Relaxed structures from a DFT study of these cases:
- a 2-atom Ag cluster on Si(100)-(2×1), with one H on each dimer atom
- a single Ag adatom on Si(100)-(2×1), with one H on each dimer atom
- a 3-atom Ag cluster on Si(100)-(2×1), with one H on each dimer atom
- a 4-atom Ag cluster on Si(100)-(2×1), with one H on each dimer atom
- a 5-atom Ag cluster on Si(100)-(2×1), with one H on each dimer atom
- a 6-atom Ag cluster on Si(100)-(2×1), with one H on each dimer atom

They can include metastable forms and reference structures, such as a clean host or a free molecule. Learned potentials proposed many of the starting structures, and made any amorphous part.

A slab (Ag2H24Si56), relaxed in PBEsol with the first 32 atoms held:
82
Lattice="10.8715 0 0 0 10.8715 0 0 0 28.8" pbc="T T F"
H 0.804 0.807 2.006
H 6.238 0.805 2
H 1.911 1.913 2.006
H 7.349 1.916 2
H 3.522 3.525 2.006
H 8.956 3.523 2
H 4.629 4.631 2.006
H 10.066 4.633 2
H 0.802 6.241 2
H 6.24 6.243 2.006
H 7.347 7.349 2.006
H 1.913 7.351 2
H 3.52 8.959 2
H 8.958 8.961 2.006
H 4.631 10.069 2
H 10.064 10.067 2.006
Si -0.001 0.001 2.928
Si 5.434 0.001 2.928
Si 2.716 2.719 2.928
Si 8.152 2.719 2.928
Si -0.001 5.437 2.928
Si 5.434 5.437 2.928
Si 2.716 8.155 2.928
Si 8.152 8.155 2.928
Si 4.076 1.36 4.287
Si 9.511 1.36 4.287
Si 1.358 4.078 4.287
Si 6.793 4.078 4.287
Si 4.076 6.796 4.287
Si 9.511 6.796 4.287
Si 1.358 9.514 4.287
Si 6.793 9.514 4.287
Si 8.134 0.024 5.64
Si 5.465 2.695 5.639
Si 10.84 2.744 5.639
Si 8.171 5.414 5.64
Si 2.697 5.457 5.64
Si 0.02 8.135 5.641
Si 5.413 8.175 5.641
Si 2.736 10.853 5.64
Si 1.339 1.354 6.912
Si 4.094 4.085 6.912
Si 6.789 6.788 6.92
Si 9.516 9.521 6.92
Si 6.813 1.372 7.076
Si 9.492 4.066 7.075
Si 1.353 6.79 7.068
Si 4.08 9.519 7.069
Si 2.716 2.719 8.196
Si 8.152 8.155 8.22
Si 10.849 0.021 8.257
Si 5.456 5.417 8.257
Si 2.716 8.155 8.45
Si 5.461 0.002 8.452
Si 8.152 2.719 8.51
Si 10.844 5.436 8.452
Si 3.995 1.412 9.666
Si 1.438 4.026 9.666
Si 4.159 6.745 9.689
Si 9.423 6.862 9.706
Si 6.882 9.448 9.706
Si 1.274 9.565 9.689
Si 9.568 1.306 9.802
Si 6.736 4.133 9.803
Si 2.258 0.446 10.899
Si 0.633 2.186 10.873
Si 4.8 3.252 10.873
Si 3.175 4.992 10.899
Si 5.934 7.676 10.916
Si 10.371 8.633 10.916
Si 7.628 5.982 10.956
Si 8.676 10.327 10.956
Ag 9.399 2.519 12.24
Ag 6.902 2.914 12.244
H 2.638 0.112 12.316
H 2.795 5.327 12.315
H 5.544 8.06 12.319
H 10.761 8.25 12.319
H 0.417 2.574 12.393
H 5.014 2.864 12.394
H 8.01 5.687 12.382
H 8.294 10.623 12.382

A slab (Ag2H24Si56), relaxed in rev-vdW-DF2 with the first 32 atoms held:
82
Lattice="10.8715 0 0 0 10.8715 0 0 0 28.8" pbc="T T F"
H 0.804 0.807 2.006
H 6.238 0.805 2
H 1.911 1.913 2.006
H 7.349 1.916 2
H 3.522 3.525 2.006
H 8.956 3.523 2
H 4.629 4.631 2.006
H 10.066 4.633 2
H 0.802 6.241 2
H 6.24 6.243 2.006
H 7.347 7.349 2.006
H 1.913 7.351 2
H 3.52 8.959 2
H 8.958 8.961 2.006
H 4.631 10.069 2
H 10.064 10.067 2.006
Si -0.001 0.001 2.928
Si 5.434 0.001 2.928
Si 2.716 2.719 2.928
Si 8.152 2.719 2.928
Si -0.001 5.437 2.928
Si 5.434 5.437 2.928
Si 2.716 8.155 2.928
Si 8.152 8.155 2.928
Si 4.076 1.36 4.287
Si 9.511 1.36 4.287
Si 1.358 4.078 4.287
Si 6.793 4.078 4.287
Si 4.076 6.796 4.287
Si 9.511 6.796 4.287
Si 1.358 9.514 4.287
Si 6.793 9.514 4.287
Si 8.135 0.025 5.654
Si 5.466 2.696 5.654
Si 10.839 2.742 5.654
Si 8.169 5.413 5.654
Si 2.699 5.456 5.652
Si 0.018 8.137 5.653
Si 5.415 8.172 5.654
Si 2.735 10.854 5.652
Si 1.339 1.353 6.937
Si 4.094 4.085 6.938
Si 6.789 6.787 6.947
Si 9.516 9.522 6.946
Si 6.817 1.375 7.104
Si 9.488 4.063 7.104
Si 1.352 6.789 7.089
Si 4.081 9.52 7.089
Si 2.717 2.719 8.228
Si 10.85 0.02 8.295
Si 5.455 5.418 8.295
Si 8.152 8.155 8.255
Si 5.463 0.005 8.485
Si 10.842 5.433 8.485
Si 2.717 8.155 8.478
Si 8.152 2.719 8.568
Si 4 1.418 9.71
Si 1.433 4.02 9.71
Si 4.153 6.748 9.735
Si 1.28 9.562 9.735
Si 9.422 6.859 9.751
Si 6.883 9.45 9.751
Si 9.577 1.297 9.865
Si 6.728 4.141 9.866
Si 0.632 2.187 10.946
Si 4.801 3.251 10.946
Si 2.272 0.439 10.956
Si 3.16 4.999 10.956
Si 7.629 5.991 11.024
Si 5.92 7.69 10.978
Si 10.385 8.619 10.978
Si 8.676 10.318 11.024
H 2.668 0.092 12.364
H 0.491 2.595 12.45
H 2.765 5.346 12.364
H 8.024 5.708 12.443
H 5.52 8.088 12.372
H 10.785 8.221 12.372
H 8.281 10.601 12.443
Ag 9.423 2.627 12.458
H 4.941 2.843 12.45
Ag 6.879 2.811 12.461

A slab (Ag2H24Si56), relaxed in PBEsol with the first 32 atoms held:
82
Lattice="10.8715 0 0 0 10.8715 0 0 0 28.8" pbc="T T F"
H 0.804 0.807 2.006
H 6.238 0.805 2
H 1.911 1.913 2.006
H 7.349 1.916 2
H 3.522 3.525 2.006
H 8.956 3.523 2
H 4.629 4.631 2.006
H 10.066 4.633 2
H 0.802 6.241 2
H 6.24 6.243 2.006
H 7.347 7.349 2.006
H 1.913 7.351 2
H 3.52 8.959 2
H 8.958 8.961 2.006
H 4.631 10.069 2
H 10.064 10.067 2.006
Si -0.001 0.001 2.928
Si 5.434 0.001 2.928
Si 2.716 2.719 2.928
Si 8.152 2.719 2.928
Si -0.001 5.437 2.928
Si 5.434 5.437 2.928
Si 2.716 8.155 2.928
Si 8.152 8.155 2.928
Si 4.076 1.36 4.287
Si 9.511 1.36 4.287
Si 1.358 4.078 4.287
Si 6.793 4.078 4.287
Si 4.076 6.796 4.287
Si 9.511 6.796 4.287
Si 1.358 9.514 4.287
Si 6.793 9.514 4.287
Si 8.127 0.025 5.641
Si 5.458 2.694 5.641
Si 10.845 2.745 5.64
Si 8.178 5.412 5.64
Si 2.694 5.462 5.641
Si 0.024 8.132 5.641
Si 5.411 8.177 5.639
Si 2.739 10.849 5.639
Si 1.361 1.365 6.909
Si 4.075 4.077 6.912
Si 6.798 6.799 6.91
Si 9.51 9.513 6.911
Si 6.788 1.354 7.079
Si 9.515 4.082 7.08
Si 1.353 6.791 7.079
Si 4.077 9.515 7.072
Si 10.858 0.018 8.218
Si 2.717 2.721 8.229
Si 5.451 5.425 8.219
Si 8.154 8.155 8.229
Si 8.151 2.718 8.462
Si 0.003 5.441 8.481
Si 2.717 8.155 8.465
Si 5.425 10.863 8.474
Si 9.573 1.29 9.709
Si 3.99 1.422 9.709
Si 1.439 4.008 9.715
Si 6.723 4.14 9.709
Si 4.165 6.685 9.739
Si 9.442 6.877 9.714
Si 6.856 9.428 9.709
Si 1.246 9.604 9.737
Si 2.186 0.542 10.941
Si 0.485 2.233 10.916
Si 4.94 3.195 10.918
Si 3.243 4.885 10.948
Si 7.667 5.923 10.916
Si 5.976 7.624 10.942
Si 10.319 8.681 10.948
Si 8.628 10.378 10.918
Ag 2.893 8.335 11.199
H 0.107 2.61 12.324
H 5.328 2.812 12.321
H 8.044 5.545 12.324
H 8.246 10.766 12.321
H 2.551 0.217 12.365
H 2.88 5.262 12.361
H 5.651 7.989 12.365
H 10.696 8.319 12.361
Ag 2.51 7.932 13.69

A slab (Ag2H24Si56), relaxed in rev-vdW-DF2 with the first 32 atoms held:
82
Lattice="10.8715 0 0 0 10.8715 0 0 0 28.8" pbc="T T F"
H 0.804 0.807 2.006
H 6.238 0.805 2
H 1.911 1.913 2.006
H 7.349 1.916 2
H 3.522 3.525 2.006
H 8.956 3.523 2
H 4.629 4.631 2.006
H 10.066 4.633 2
H 0.802 6.241 2
H 6.24 6.243 2.006
H 7.347 7.349 2.006
H 1.913 7.351 2
H 3.52 8.959 2
H 8.958 8.961 2.006
H 4.631 10.069 2
H 10.064 10.067 2.006
Si -0.001 0.001 2.928
Si 5.434 0.001 2.928
Si 2.716 2.719 2.928
Si 8.152 2.719 2.928
Si -0.001 5.437 2.928
Si 5.434 5.437 2.928
Si 2.716 8.155 2.928
Si 8.152 8.155 2.928
Si 4.076 1.36 4.287
Si 9.511 1.36 4.287
Si 1.358 4.078 4.287
Si 6.793 4.078 4.287
Si 4.076 6.796 4.287
Si 9.511 6.796 4.287
Si 1.358 9.514 4.287
Si 6.793 9.514 4.287
Si 8.13 0.022 5.654
Si 5.456 2.697 5.654
Si 10.848 2.742 5.653
Si 8.175 5.415 5.653
Si 2.697 5.462 5.654
Si 0.024 8.135 5.654
Si 5.41 8.175 5.654
Si 2.737 10.848 5.653
Si 1.36 1.361 6.938
Si 4.076 4.08 6.94
Si 6.794 6.798 6.938
Si 9.514 9.514 6.939
Si 6.785 1.352 7.097
Si 9.518 4.085 7.098
Si 1.36 6.798 7.102
Si 4.07 9.508 7.1
Si 10.863 0.013 8.264
Si 2.716 2.72 8.26
Si 5.445 5.431 8.265
Si 8.153 8.155 8.26
Si 8.151 2.718 8.485
Si 0.009 5.448 8.507
Si 2.717 8.155 8.524
Si 5.421 10.859 8.505
Si 9.568 1.297 9.75
Si 3.99 1.421 9.752
Si 1.44 4.014 9.755
Si 6.73 4.135 9.75
Si 4.167 6.69 9.813
Si 9.447 6.878 9.755
Si 6.854 9.428 9.752
Si 1.251 9.606 9.811
Si 2.181 0.565 11.009
Si 0.466 2.257 10.975
Si 4.958 3.178 10.977
Si 3.247 4.871 11.013
Si 7.69 5.904 10.975
Si 5.998 7.62 11.01
Si 10.304 8.685 11.013
Si 8.611 10.396 10.977
Ag 2.877 8.32 11.39
H 2.559 0.27 12.431
H 0.078 2.647 12.374
H 5.353 2.784 12.373
H 2.87 5.204 12.426
H 8.08 5.516 12.374
H 5.704 7.997 12.432
H 10.639 8.308 12.426
H 8.217 10.791 12.373
Ag 2.557 7.976 13.939

A slab (Ag3H24Si56, net moment 1 μB), relaxed in r2SCAN+rVV10 with the first 32 atoms held:
83
Lattice="10.8715 0 0 0 10.8715 0 0 0 28.8" pbc="T T F"
H 0.804 0.807 2.006
H 6.238 0.805 2
H 1.911 1.913 2.006
H 7.349 1.916 2
H 3.522 3.525 2.006
H 8.956 3.523 2
H 4.629 4.631 2.006
H 10.066 4.633 2
H 0.802 6.241 2
H 6.24 6.243 2.006
H 7.347 7.349 2.006
H 1.913 7.351 2
H 3.52 8.959 2
H 8.958 8.961 2.006
H 4.631 10.069 2
H 10.064 10.067 2.006
Si -0.001 0.001 2.928
Si 5.434 0.001 2.928
Si 2.716 2.719 2.928
Si 8.152 2.719 2.928
Si -0.001 5.437 2.928
Si 5.434 5.437 2.928
Si 2.716 8.155 2.928
Si 8.152 8.155 2.928
Si 4.076 1.36 4.287
Si 9.511 1.36 4.287
Si 1.358 4.078 4.287
Si 6.793 4.078 4.287
Si 4.076 6.796 4.287
Si 9.511 6.796 4.287
Si 1.358 9.514 4.287
Si 6.793 9.514 4.287
Si 8.13 0.018 5.647
Si 5.452 2.696 5.648
Si 10.858 2.74 5.631
Si 8.173 5.425 5.631
Si 2.697 5.458 5.648
Si 0.02 8.135 5.648
Si 5.415 8.17 5.648
Si 2.732 10.853 5.648
Si 1.367 1.38 6.929
Si 4.076 4.078 6.935
Si 6.814 6.805 6.929
Si 9.511 9.514 6.935
Si 9.541 4.108 7.034
Si 6.791 1.357 7.078
Si 1.362 6.8 7.075
Si 4.047 9.484 7.073
Si 10.857 0.035 8.235
Si 5.468 5.425 8.234
Si 2.704 2.746 8.279
Si 8.178 8.143 8.279
Si 8.186 2.752 8.41
Si 5.404 10.841 8.447
Si 0.017 5.456 8.488
Si 2.698 8.136 8.525
Si 4.019 1.412 9.707
Si 9.579 1.356 9.684
Si 6.79 4.146 9.683
Si 6.845 9.457 9.709
Si 1.257 9.617 9.749
Si 1.434 4.082 9.817
Si 4.179 6.696 9.75
Si 9.514 6.874 9.816
Si 2.173 0.594 10.933
Si 5.081 3.117 10.901
Si 6.024 7.611 10.936
Si 8.551 10.518 10.902
Si 0.463 2.279 10.959
Si 3.379 4.795 10.967
Si 7.711 5.902 10.959
Si 10.23 8.816 10.97
Ag 1.153 6.601 11.222
H 8.168 0.031 12.294
H 5.464 2.734 12.293
Ag 3.642 7.238 12.329
Ag 1.842 9.098 12.305
H 2.507 0.221 12.388
H 0.071 2.592 12.366
H 8.026 5.509 12.364
H 5.648 7.941 12.388
H 3.212 5.013 12.461
H 10.447 8.646 12.461

A slab (Ag3H24Si56, net moment 1 μB), relaxed in r2SCAN+rVV10 with the first 32 atoms held:
83
Lattice="10.8715 0 0 0 10.8715 0 0 0 28.8" pbc="T T F"
H 0.804 0.807 2.006
H 6.238 0.805 2
H 1.911 1.913 2.006
H 7.349 1.916 2
H 3.522 3.525 2.006
H 8.956 3.523 2
H 4.629 4.631 2.006
H 10.066 4.633 2
H 0.802 6.241 2
H 6.24 6.243 2.006
H 7.347 7.349 2.006
H 1.913 7.351 2
H 3.52 8.959 2
H 8.958 8.961 2.006
H 4.631 10.069 2
H 10.064 10.067 2.006
Si -0.001 0.001 2.928
Si 5.434 0.001 2.928
Si 2.716 2.719 2.928
Si 8.152 2.719 2.928
Si -0.001 5.437 2.928
Si 5.434 5.437 2.928
Si 2.716 8.155 2.928
Si 8.152 8.155 2.928
Si 4.076 1.36 4.287
Si 9.511 1.36 4.287
Si 1.358 4.078 4.287
Si 6.793 4.078 4.287
Si 4.076 6.796 4.287
Si 9.511 6.796 4.287
Si 1.358 9.514 4.287
Si 6.793 9.514 4.287
Si 8.135 0.013 5.647
Si 5.45 2.696 5.648
Si 10.848 2.737 5.648
Si 8.168 5.417 5.649
Si 2.705 5.458 5.63
Si 0.019 8.143 5.634
Si 5.415 8.175 5.649
Si 2.738 10.854 5.649
Si 1.356 1.359 6.934
Si 4.085 4.096 6.925
Si 6.794 6.799 6.939
Si 9.529 9.521 6.934
Si 1.388 6.824 7.036
Si 6.766 1.325 7.071
Si 9.509 4.077 7.077
Si 4.079 9.517 7.076
Si 2.699 2.757 8.231
Si 8.172 8.155 8.248
Si 5.418 5.461 8.275
Si 0.025 10.861 8.279
Si 8.124 2.682 8.439
Si 0.031 5.474 8.414
Si 2.73 8.175 8.488
Si 5.416 10.851 8.525
Si 9.554 1.293 9.705
Si 3.972 1.463 9.733
Si 1.421 4.072 9.687
Si 6.736 4.118 9.693
Si 9.505 6.872 9.684
Si 4.139 6.788 9.82
Si 6.884 9.42 9.78
Si 1.345 9.581 9.83
Si 0.388 2.359 10.895
Si 4.896 3.302 10.927
Si 7.803 5.817 10.887
Si 6.096 7.475 10.947
Si 2.078 0.671 10.965
Si 3.182 4.982 10.965
Si 10.402 8.631 10.974
Si 8.713 10.345 10.961
Ag 3.597 9.2 11.319
Ag 4.599 0.91 12.251
H 0.013 2.738 12.29
H 8.171 5.442 12.285
H 5.241 2.923 12.376
H 2.798 5.296 12.374
H 10.728 8.23 12.376
Ag 6.1 9.693 12.393
H 8.351 10.697 12.385
H 2.301 0.512 12.454
H 5.921 7.654 12.466

A slab (Ag3H24Si56, net moment 1 μB), relaxed in r2SCAN+rVV10 with the first 32 atoms held:
83
Lattice="10.8715 0 0 0 10.8715 0 0 0 28.8" pbc="T T F"
H 0.804 0.807 2.006
H 6.238 0.805 2
H 1.911 1.913 2.006
H 7.349 1.916 2
H 3.522 3.525 2.006
H 8.956 3.523 2
H 4.629 4.631 2.006
H 10.066 4.633 2
H 0.802 6.241 2
H 6.24 6.243 2.006
H 7.347 7.349 2.006
H 1.913 7.351 2
H 3.52 8.959 2
H 8.958 8.961 2.006
H 4.631 10.069 2
H 10.064 10.067 2.006
Si -0.001 0.001 2.928
Si 5.434 0.001 2.928
Si 2.716 2.719 2.928
Si 8.152 2.719 2.928
Si -0.001 5.437 2.928
Si 5.434 5.437 2.928
Si 2.716 8.155 2.928
Si 8.152 8.155 2.928
Si 4.076 1.36 4.287
Si 9.511 1.36 4.287
Si 1.358 4.078 4.287
Si 6.793 4.078 4.287
Si 4.076 6.796 4.287
Si 9.511 6.796 4.287
Si 1.358 9.514 4.287
Si 6.793 9.514 4.287
Si 8.129 0.023 5.65
Si 10.852 2.73 5.632
Si 8.164 5.417 5.635
Si 2.697 5.458 5.65
Si 5.455 2.696 5.651
Si 0.019 8.137 5.651
Si 5.421 8.176 5.651
Si 2.74 10.858 5.653
Si 1.341 1.351 6.933
Si 4.069 4.071 6.938
Si 6.784 6.778 6.934
Si 9.5 9.508 6.937
Si 9.484 4.047 7.035
Si 6.791 1.357 7.082
Si 1.359 6.797 7.082
Si 4.114 9.548 7.085
Si 10.841 0.008 8.271
Si 2.68 2.729 8.253
Si 5.429 5.418 8.274
Si 8.148 8.132 8.254
Si 10.832 5.402 8.42
Si 2.753 8.182 8.447
Si 8.127 2.709 8.499
Si 5.464 0.029 8.554
Si 1.361 4.015 9.7
Si 4.139 6.753 9.719
Si 9.431 6.795 9.69
Si 1.304 9.563 9.695
Si 9.519 1.281 9.812
Si 3.977 1.469 9.784
Si 6.698 4.109 9.81
Si 6.887 9.411 9.801
Si 2.101 0.53 10.933
Si 3.066 5.054 10.917
Si 10.482 8.495 10.9
Ag 6.895 1.663 10.973
Si 0.435 2.257 10.973
Si 4.763 3.371 11.009
Si 7.666 5.898 10.976
Si 5.956 7.594 10.982
Si 8.816 10.205 10.963
Ag 4.433 0.5 12.184
H 2.674 5.446 12.305
H -0.001 8.124 12.295
H 2.448 0.155 12.395
H 0.108 2.636 12.38
H 8.07 5.548 12.372
H 5.606 7.953 12.399
H 4.991 3.151 12.476
H 8.7 10.389 12.507
Ag 6.764 10.376 12.622

A slab (Ag3H24Si56, net moment 1 μB), relaxed in r2SCAN+rVV10 with the first 32 atoms held:
83
Lattice="10.8715 0 0 0 10.8715 0 0 0 28.8" pbc="T T F"
H 0.804 0.807 2.006
H 6.238 0.805 2
H 1.911 1.913 2.006
H 7.349 1.916 2
H 3.522 3.525 2.006
H 8.956 3.523 2
H 4.629 4.631 2.006
H 10.066 4.633 2
H 0.802 6.241 2
H 6.24 6.243 2.006
H 7.347 7.349 2.006
H 1.913 7.351 2
H 3.52 8.959 2
H 8.958 8.961 2.006
H 4.631 10.069 2
H 10.064 10.067 2.006
Si -0.001 0.001 2.928
Si 5.434 0.001 2.928
Si 2.716 2.719 2.928
Si 8.152 2.719 2.928
Si -0.001 5.437 2.928
Si 5.434 5.437 2.928
Si 2.716 8.155 2.928
Si 8.152 8.155 2.928
Si 4.076 1.36 4.287
Si 9.511 1.36 4.287
Si 1.358 4.078 4.287
Si 6.793 4.078 4.287
Si 4.076 6.796 4.287
Si 9.511 6.796 4.287
Si 1.358 9.514 4.287
Si 6.793 9.514 4.287
Si 10.849 2.734 5.644
Si 8.167 5.416 5.644
Si 2.702 5.458 5.644
Si 0.02 8.14 5.644
Si 8.132 0.017 5.651
Si 5.45 2.699 5.651
Si 5.419 8.175 5.651
Si 2.737 10.857 5.651
Si 1.362 1.37 6.938
Si 4.066 4.074 6.938
Si 6.803 6.8 6.938
Si 9.507 9.504 6.938
Si 6.771 1.337 7.077
Si 9.508 4.074 7.066
Si 1.362 6.8 7.066
Si 4.098 9.536 7.076
Si 10.87 0.001 8.248
Si 5.435 5.436 8.249
Si 2.714 2.722 8.274
Si 8.156 8.152 8.274
Si -0.001 5.437 8.44
Si 5.434 0.001 8.546
Si 8.13 2.697 8.459
Si 2.739 8.177 8.458
Si 9.571 1.275 9.75
Si 1.4 4.036 9.697
Si 4.161 6.737 9.75
Si 9.47 6.838 9.697
Si 3.996 1.439 9.826
Si 6.709 4.137 9.75
Si 6.873 9.434 9.826
Si 1.3 9.599 9.75
Si 0.428 2.3 10.939
Si 3.136 5.008 10.939
Si 7.734 5.866 10.939
Si 10.441 8.574 10.939
Si 2.139 0.586 11.009
Ag 7.156 1.721 10.95
Si 4.85 3.298 11.01
Si 6.02 7.576 11.009
Ag 3.7 9.131 10.967
Si 8.731 10.288 11.009
Ag 5.422 0.001 12.029
H 0.033 2.688 12.327
H 2.748 5.402 12.327
H 8.122 5.471 12.327
H 10.836 8.187 12.327
H 2.354 0.316 12.464
H 5.12 3.08 12.464
H 5.751 7.793 12.464
H 8.513 10.559 12.464

A slab (Ag3H24Si56, net moment 1 μB), relaxed in r2SCAN+rVV10 with the first 32 atoms held:
83
Lattice="10.8715 0 0 0 10.8715 0 0 0 28.8" pbc="T T F"
H 0.804 0.807 2.006
H 6.238 0.805 2
H 1.911 1.913 2.006
H 7.349 1.916 2
H 3.522 3.525 2.006
H 8.956 3.523 2
H 4.629 4.631 2.006
H 10.066 4.633 2
H 0.802 6.241 2
H 6.24 6.243 2.006
H 7.347 7.349 2.006
H 1.913 7.351 2
H 3.52 8.959 2
H 8.958 8.961 2.006
H 4.631 10.069 2
H 10.064 10.067 2.006
Si -0.001 0.001 2.928
Si 5.434 0.001 2.928
Si 2.716 2.719 2.928
Si 8.152 2.719 2.928
Si -0.001 5.437 2.928
Si 5.434 5.437 2.928
Si 2.716 8.155 2.928
Si 8.152 8.155 2.928
Si 4.076 1.36 4.287
Si 9.511 1.36 4.287
Si 1.358 4.078 4.287
Si 6.793 4.078 4.287
Si 4.076 6.796 4.287
Si 9.511 6.796 4.287
Si 1.358 9.514 4.287
Si 6.793 9.514 4.287
Si 8.134 0.012 5.633
Si 5.446 2.699 5.636
Si 10.85 2.74 5.65
Si 5.411 8.177 5.65
Si 8.172 5.419 5.651
Si 2.703 5.459 5.651
Si 0.022 8.14 5.653
Si 2.738 10.849 5.651
Si 1.35 1.352 6.937
Si 4.066 4.061 6.933
Si 6.782 6.79 6.936
Si 9.496 9.506 6.933
Si 6.766 1.329 7.038
Si 9.512 4.079 7.083
Si 1.396 6.83 7.086
Si 4.073 9.511 7.082
Si 10.836 0.009 8.256
Si 2.709 2.703 8.27
Si 5.431 5.414 8.254
Si 8.126 8.159 8.268
Si 8.115 2.684 8.423
Si 0.035 5.464 8.448
Si 5.407 10.862 8.502
Si 2.747 8.183 8.556
Si 9.516 1.297 9.702
Si 1.421 4.035 9.719
Si 6.713 4.079 9.693
Si 9.455 6.844 9.697
Si 3.976 1.396 9.804
Si 4.168 6.69 9.801
Si 6.806 9.431 9.803
Si 1.259 9.622 9.791
Si 0.351 2.336 10.92
Si 7.76 5.78 10.905
Si 10.253 8.681 10.935
Ag 4.125 9.761 10.897
Si 2.05 0.654 11.012
Si 4.947 3.181 10.975
Si 3.237 4.877 10.984
Si 6.092 7.492 10.963
Si 8.587 10.41 10.972
Ag 1.709 8.596 12.187
H 10.829 2.731 12.306
H 8.152 5.408 12.298
H 5.351 2.826 12.369
H 2.882 5.233 12.398
H 10.595 8.302 12.397
H 8.253 10.787 12.378
H 2.291 0.432 12.475
H 5.996 7.684 12.509
Ag 4.076 7.709 12.672

A slab (Ag3H24Si56, net moment 1 μB), relaxed in r2SCAN+rVV10 with the first 32 atoms held:
83
Lattice="10.8715 0 0 0 10.8715 0 0 0 28.8" pbc="T T F"
H 0.804 0.807 2.006
H 6.238 0.805 2
H 1.911 1.913 2.006
H 7.349 1.916 2
H 3.522 3.525 2.006
H 8.956 3.523 2
H 4.629 4.631 2.006
H 10.066 4.633 2
H 0.802 6.241 2
H 6.24 6.243 2.006
H 7.347 7.349 2.006
H 1.913 7.351 2
H 3.52 8.959 2
H 8.958 8.961 2.006
H 4.631 10.069 2
H 10.064 10.067 2.006
Si -0.001 0.001 2.928
Si 5.434 0.001 2.928
Si 2.716 2.719 2.928
Si 8.152 2.719 2.928
Si -0.001 5.437 2.928
Si 5.434 5.437 2.928
Si 2.716 8.155 2.928
Si 8.152 8.155 2.928
Si 4.076 1.36 4.287
Si 9.511 1.36 4.287
Si 1.358 4.078 4.287
Si 6.793 4.078 4.287
Si 4.076 6.796 4.287
Si 9.511 6.796 4.287
Si 1.358 9.514 4.287
Si 6.793 9.514 4.287
Si 8.131 0.017 5.645
Si 5.45 2.698 5.645
Si 10.857 2.741 5.63
Si 8.174 5.424 5.63
Si 2.695 5.459 5.647
Si 0.02 8.133 5.647
Si 5.416 8.17 5.648
Si 2.732 10.854 5.648
Si 1.369 1.384 6.932
Si 4.074 4.079 6.936
Si 6.817 6.807 6.932
Si 9.512 9.512 6.936
Si 9.544 4.111 7.034
Si 6.789 1.356 7.074
Si 1.359 6.797 7.081
Si 4.046 9.485 7.075
Si 10.861 0.031 8.228
Si 5.464 5.428 8.228
Si 2.701 2.756 8.286
Si 8.189 8.139 8.286
Si 8.186 2.753 8.4
Si 5.405 10.842 8.445
Si 0.014 5.453 8.489
Si 2.699 8.138 8.521
Si 4.018 1.415 9.71
Si 9.583 1.356 9.676
Si 6.79 4.151 9.675
Si 4.184 6.692 9.746
Si 6.847 9.455 9.712
Si 1.253 9.622 9.746
Si 1.44 4.086 9.835
Si 9.518 6.879 9.835
Si 2.173 0.591 10.931
Si 5.095 3.113 10.902
Si 6.021 7.61 10.933
Si 8.546 10.532 10.903
Si 0.466 2.271 10.959
Si 3.406 4.785 10.967
Si 7.703 5.905 10.959
Si 10.22 8.843 10.97
Ag 1.109 6.559 11.266
H 8.156 0.053 12.291
H 5.487 2.723 12.29
Ag 3.628 7.227 12.301
Ag 1.825 9.081 12.285
H 2.502 0.209 12.385
H 0.068 2.569 12.368
H 8.002 5.506 12.367
H 5.636 7.936 12.385
H 3.217 5.013 12.459
H 10.447 8.652 12.458

A slab (Ag3H24Si56, net moment 1 μB), relaxed in r2SCAN+rVV10 with the first 32 atoms held:
83
Lattice="10.8715 0 0 0 10.8715 0 0 0 28.8" pbc="T T F"
H 0.804 0.807 2.006
H 6.238 0.805 2
H 1.911 1.913 2.006
H 7.349 1.916 2
H 3.522 3.525 2.006
H 8.956 3.523 2
H 4.629 4.631 2.006
H 10.066 4.633 2
H 0.802 6.241 2
H 6.24 6.243 2.006
H 7.347 7.349 2.006
H 1.913 7.351 2
H 3.52 8.959 2
H 8.958 8.961 2.006
H 4.631 10.069 2
H 10.064 10.067 2.006
Si -0.001 0.001 2.928
Si 5.434 0.001 2.928
Si 2.716 2.719 2.928
Si 8.152 2.719 2.928
Si -0.001 5.437 2.928
Si 5.434 5.437 2.928
Si 2.716 8.155 2.928
Si 8.152 8.155 2.928
Si 4.076 1.36 4.287
Si 9.511 1.36 4.287
Si 1.358 4.078 4.287
Si 6.793 4.078 4.287
Si 4.076 6.796 4.287
Si 9.511 6.796 4.287
Si 1.358 9.514 4.287
Si 6.793 9.514 4.287
Si 8.135 0.015 5.647
Si 5.45 2.701 5.647
Si 10.848 2.735 5.647
Si 8.168 5.415 5.646
Si 2.705 5.459 5.63
Si 0.021 8.143 5.631
Si 5.413 8.176 5.648
Si 2.737 10.852 5.649
Si 1.356 1.358 6.938
Si 4.086 4.102 6.931
Si 6.792 6.796 6.935
Si 9.537 9.525 6.932
Si 1.39 6.827 7.034
Si 6.766 1.331 7.071
Si 9.508 4.074 7.076
Si 4.075 9.514 7.079
Si 2.704 2.753 8.228
Si 8.183 8.146 8.226
Si 5.419 5.471 8.286
Si 0.031 10.858 8.292
Si 8.123 2.686 8.444
Si 0.033 5.472 8.404
Si 2.731 8.171 8.493
Si 5.415 10.856 8.514
Si 9.557 1.301 9.716
Si 3.972 1.467 9.739
Si 1.427 4.075 9.679
Si 6.737 4.127 9.706
Si 9.508 6.87 9.676
Si 6.896 9.412 9.739
Si 4.151 6.798 9.838
Si 1.36 9.591 9.847
Si 0.389 2.377 10.902
Si 4.896 3.301 10.931
Si 7.811 5.827 10.896
Si 8.718 10.33 10.94
Si 2.068 0.69 10.971
Si 3.184 4.981 10.964
Si 6.121 7.499 10.954
Si 10.409 8.626 10.967
Ag 3.748 9.243 11.26
Ag 4.541 0.901 12.253
H 0.005 2.77 12.291
H 8.197 5.444 12.287
Ag 6.272 9.85 12.319
H 5.23 2.91 12.379
H 2.79 5.282 12.373
H 10.708 8.223 12.374
H 8.308 10.646 12.381
H 2.3 0.516 12.462
H 5.955 7.739 12.457
